Relaxed surfaces of MoW5 (Cmmm)

Miller indices refer to the conventional cell with roughly a = 3.2 Å, b = 4.5 Å, c = 13.4 Å. A slab's termination, or an adsorbate's site, needn't be the most stable one. Unless it was free, the lattice is the bulk crystal's, which may come from another functional.

A (001) slab (1 Mo and 5 W atoms), relaxed in r2SCAN+rVV10 with the first 2 atoms held:
6
Lattice="2.7355 0 0 -0.9127 2.5787 0 0 0 25.9126" pbc="T T F"
W 0 0 11.834
W 0.911 1.289 14.07
Mo 0 0 7.461
W 0.911 1.289 9.591
W 0 0 16.312
W 0.911 1.289 18.472

A (010) slab (5 Mo and 25 W atoms), relaxed in r2SCAN+rVV10:
30
Lattice="3.1579 0 0 0 13.4004 0 0 0 23.6751" pbc="T T F"
W 0 2.238 7.45
W 1.579 4.464 7.44
W 0 6.7 7.439
W 1.579 8.937 7.44
W 0 11.163 7.45
Mo 1.579 0 7.454
Mo 0 0 9.594
W 1.579 2.231 9.6
W 0 4.467 9.599
W 1.579 6.7 9.598
W 0 8.934 9.599
W 1.579 11.169 9.6
Mo 1.579 0 11.838
W 0 2.228 11.838
W 1.579 4.465 11.838
W 0 6.7 11.838
W 1.579 8.935 11.838
W 0 11.172 11.838
Mo 0 0 14.082
W 1.579 2.231 14.076
W 0 4.467 14.076
W 1.579 6.7 14.077
W 0 8.934 14.076
W 1.579 11.169 14.076
Mo 1.579 0 16.221
W 0 2.238 16.225
W 1.579 4.464 16.236
W 0 6.7 16.236
W 1.579 8.937 16.236
W 0 11.163 16.225

A (113) slab (5 Mo and 25 W atoms), relaxed in r2SCAN+rVV10:
30
Lattice="2.7355 0 0 0.0027 15.4732 0 0 0 23.6787" pbc="T T F"
W 0.922 9.036 7.442
W 0.005 11.607 7.44
W 1.824 14.179 7.45
W 0.9 1.273 7.467
Mo 2.728 3.866 7.45
W 1.845 6.46 7.453
W 0.002 0.001 9.608
Mo 1.821 2.58 9.593
W 0.914 5.154 9.594
W 0.004 7.736 9.599
W 1.827 10.316 9.599
W 0.915 12.896 9.604
Mo 0.913 1.289 11.839
W 0.002 3.866 11.829
W 1.826 6.445 11.834
W 0.914 9.026 11.839
W 0.003 11.607 11.844
W 1.826 14.186 11.85
Mo 0.005 -0.001 14.086
W 1.823 2.578 14.071
W 0.913 5.156 14.075
W 2.736 7.736 14.08
W 1.824 10.316 14.08
W 0.914 12.898 14.085
W 0.926 1.306 16.212
W 0.004 3.873 16.229
W 1.823 6.445 16.238
W 0.906 9.016 16.237
W 2.719 11.592 16.226
Mo 1.836 14.186 16.229

A (112) slab (10 Mo and 50 W atoms), relaxed in r2SCAN+rVV10:
60
Lattice="2.7355 0 0 0.9154 28.7173 0 0 0 26.7732" pbc="T T F"
Mo 3.573 28.594 7.563
W 2.687 11.69 7.923
W 1.774 26.119 7.911
W 0.875 9.219 8.257
W 2.742 23.627 8.277
W 1.832 6.716 8.63
W 0.92 21.109 8.662
W 2.731 4.177 9.039
W 1.834 18.585 9.026
W 0.919 1.637 9.342
W 2.745 16.019 9.41
Mo 0.91 13.46 9.685
Mo 2.743 27.782 9.796
W 1.833 10.875 10.169
W 0.907 25.236 10.224
W 2.729 8.321 10.579
W 1.825 22.693 10.622
W 0.913 5.779 10.976
W 2.734 20.153 10.988
W 0.918 17.611 11.349
W 1.844 3.239 11.364
W 1.852 15.061 11.718
W 2.755 0.704 11.765
Mo 2.758 12.527 12.122
Mo 1.833 26.866 12.227
W 0.917 9.964 12.591
W 2.732 24.324 12.642
W 1.819 7.414 12.996
W 0.915 21.777 13.027
W 2.734 4.864 13.387
W 1.824 19.222 13.387
W 2.733 16.668 13.746
W 0.914 2.314 13.777
W 0.917 14.12 14.131
W 2.731 28.481 14.182
Mo 1.815 11.578 14.546
Mo 0.891 25.918 14.651
W 2.714 9.024 15.008
W 1.796 23.384 15.055
W 0.889 6.488 15.409
W 2.731 20.834 15.425
W 1.819 3.948 15.797
W 0.914 18.292 15.786
W 2.739 1.406 16.194
W 1.824 15.752 16.151
W 2.741 13.209 16.549
W 1.815 27.569 16.604
Mo 0.905 10.663 16.978
Mo 2.739 24.985 17.088
W 1.814 8.09 17.431
W 0.903 22.426 17.364
W 2.737 5.55 17.734
W 1.814 19.86 17.747
W 0.9 3.012 18.143
W 2.728 17.336 18.111
W 1.858 0.508 18.516
W 0.906 14.818 18.496
W 1.874 12.326 18.862
W 0.961 26.754 18.85
Mo 2.811 9.851 19.21

A (021) slab (10 Mo and 50 W atoms), relaxed in r2SCAN+rVV10:
60
Lattice="6.3158 0 0 -1.5789 13.5853 0 0 0 25.7569" pbc="T T F"
Mo -0.005 0.15 7.599
W 1.56 2.228 7.893
W 4.755 2.225 7.894
W -0.003 4.353 8.189
W 3.157 4.38 8.184
W 1.579 6.573 8.543
W 4.737 6.576 8.549
W -0.003 8.8 8.887
W 3.159 8.792 8.888
W 4.736 10.981 9.209
W 1.574 10.998 9.251
Mo -0.014 13.222 9.543
Mo 3.167 13.219 9.541
W -0.001 1.849 9.998
W 3.158 1.812 9.965
W 1.581 4.036 10.335
W 4.734 4.036 10.338
W 0.001 6.237 10.663
W 3.157 6.247 10.675
W 1.578 8.454 11.018
W 4.738 8.457 11.014
W 0.001 10.671 11.367
W 3.156 10.672 11.379
Mo 4.738 12.866 11.75
Mo 1.575 12.863 11.791
W 1.578 1.467 12.174
W 4.736 1.459 12.176
W 0 3.669 12.541
W 3.158 3.666 12.533
W 1.579 5.874 12.878
W 4.737 5.874 12.878
W 0 8.083 13.224
W 3.158 8.079 13.216
W 1.58 10.281 13.583
W 4.738 10.29 13.581
Mo 0.004 12.471 13.966
Mo 3.157 12.469 14.007
W 0.002 1.076 14.378
W 3.157 1.078 14.389
W 1.579 3.295 14.739
W 4.736 3.292 14.743
W 0.001 5.502 15.082
W 3.157 5.512 15.094
W 1.577 7.713 15.422
W 4.74 7.713 15.419
W 0 9.937 15.792
W 3.159 9.9 15.759
Mo 1.593 12.112 16.214
Mo 4.728 12.115 16.216
W 1.584 0.75 16.505
W 4.737 0.768 16.548
W 3.161 2.949 16.87
W -0.001 2.956 16.869
W 1.579 5.176 17.214
W 4.737 5.173 17.208
W 0.001 7.369 17.573
W 3.161 7.395 17.568
W 1.598 9.521 17.864
W 4.719 9.524 17.863
Mo 3.163 11.599 18.158
